Relaxed crystal structures

Sb8Se9S3 (P-1), relaxed in HSE06+D3:
{"group": "P-1", "cell": {"a": 7.787, "b": 11.28, "c": 12.091, "alpha": 90.39, "beta": 108.89, "gamma": 90}, "sites": [["Sb", "2i", 0.0454, 0.0298, 0.3522], ["Sb", "2i", 0.1089, 0.1715, 0.9758], ["Sb", "2i", 0.1342, 0.6739, 0.5228], ["Sb", "2i", 0.2032, 0.5403, 0.1525], ["Sb", "2i", 0.309, 0.4668, 0.854], ["Sb", "2i", 0.3586, 0.3252, 0.4735], ["Sb", "2i", 0.3832, 0.8281, 0.023], ["Sb", "2i", 0.4502, 0.9642, 0.6527], ["Se", "2i", 0.0199, 0.3035, 0.7864], ["Se", "2i", 0.058, 0.4451, 0.368], ["Se", "2i", 0.097, 0.6308, 0.9449], ["Se", "2i", 0.2321, 0.8055, 0.7155], ["Se", "2i", 0.2633, 0.1897, 0.2827], ["Se", "2i", 0.3099, 0.0533, 0.8704], ["Se", "2i", 0.3487, 0.8678, 0.4462], ["Se", "2i", 0.4388, 0.5573, 0.6274], ["Se", "2i", 0.4846, 0.6991, 0.217], ["S", "2i", 0.1485, 0.1219, 0.5469], ["S", "2i", 0.1842, 0.9388, 0.1173], ["S", "2i", 0.4006, 0.3788, 0.049]]}

BiSbTe2S (R3m), relaxed in HSE06+D3:
{"group": "R3m", "cell": {"a": 4.142, "c": 28.839}, "sites": [["Bi", "3a", 0, 0, 0], ["Sb", "3a", 0, 0, 0.2179], ["Te", "3a", 0, 0, 0.3955], ["Te", "3a", 0, 0, 0.8254], ["S", "3a", 0, 0, 0.6073]]}

BiSbS3 (Pnma), relaxed in HSE06+D3:
{"group": "Pnma", "cell": {"a": 10.976, "b": 3.876, "c": 10.949}, "sites": [["Bi", "4c", 0.0056, 0.25, 0.1708], ["Sb", "4c", 0.3434, 0.25, 0.9614], ["S", "4c", 0.0509, 0.25, 0.6238], ["S", "4c", 0.2105, 0.25, 0.3091], ["S", "4c", 0.3755, 0.25, 0.5607]]}

CuPtSbS2 (Cmc21), relaxed in HSE06+D3:
{"group": "Cmc2_1", "cell": {"a": 3.84, "b": 15.813, "c": 6.01}, "sites": [["Cu", "4a", 0, 0.0512, 0], ["Pt", "4a", 0, 0.3304, 0.0111], ["Sb", "4a", 0, 0.2685, 0.4025], ["S", "4a", 0, 0.0821, 0.6297], ["S", "4a", 0, 0.3903, 0.6449]]}

CuPtSbS2 (P3m1), relaxed in HSE06+D3:
{"group": "P3m1", "cell": {"a": 3.855, "c": 7.512}, "sites": [["Sb", "1a", 0, 0, 0], ["Pt", "1b", "1/3", "2/3", 0.1629], ["S", "1c", "2/3", "1/3", 0.3164], ["Cu", "1c", "2/3", "1/3", 0.6178], ["S", "1a", 0, 0, 0.6876]]}

Sb2Te2S (R-3m), relaxed in HSE06+D3:
{"group": "R-3m", "cell": {"a": 4.09, "c": 28.526}, "sites": [["Sb", "6c", 0, 0, 0.3903], ["Te", "6c", 0, 0, 0.2156], ["S", "3a", 0, 0, 0]]}

BiSbTe2S (R3m), relaxed in r2SCAN+rVV10:
{"group": "R3m", "cell": {"a": 4.206, "c": 30.29}, "sites": [["Bi", "3a", 0, 0, 0], ["Sb", "3a", 0, 0, 0.2211], ["Te", "3a", 0, 0, 0.3928], ["Te", "3a", 0, 0, 0.8311], ["S", "3a", 0, 0, 0.6092]]}

BiSb3S6 (P21/m), relaxed in HSE06+D3:
{"group": "P2_1/m", "cell": {"a": 11.027, "b": 3.818, "c": 11.271, "beta": 99.12}, "sites": [["Bi", "2e", 0.182, 0.25, 0.0164], ["Sb", "2e", 0.3419, 0.25, 0.407], ["Sb", "2e", 0.5729, 0.25, 0.1648], ["Sb", "2e", 0.9745, 0.25, 0.6902], ["S", "2e", 0.1221, 0.25, 0.4534], ["S", "2e", 0.2752, 0.25, 0.7899], ["S", "2e", 0.6222, 0.25, 0.4457], ["S", "2e", 0.615, 0.25, 0.9589], ["S", "2e", 0.7867, 0.25, 0.7766], ["S", "2e", 0.9576, 0.25, 0.118]]}

BiSb3S6 (P21/m), relaxed in HSE06+D3:
{"group": "P2_1/m", "cell": {"a": 11.021, "b": 3.833, "c": 10.96, "beta": 89.17}, "sites": [["Bi", "2e", 0.0076, 0.25, 0.1725], ["Sb", "2e", 0.5238, 0.25, 0.3271], ["Sb", "2e", 0.3472, 0.25, 0.9708], ["Sb", "2e", 0.8429, 0.25, 0.544], ["S", "2e", 0.0502, 0.25, 0.6232], ["S", "2e", 0.5513, 0.25, 0.8757], ["S", "2e", 0.2118, 0.25, 0.3043], ["S", "2e", 0.7081, 0.25, 0.1882], ["S", "2e", 0.3759, 0.25, 0.5627], ["S", "2e", 0.8745, 0.25, 0.942]]}
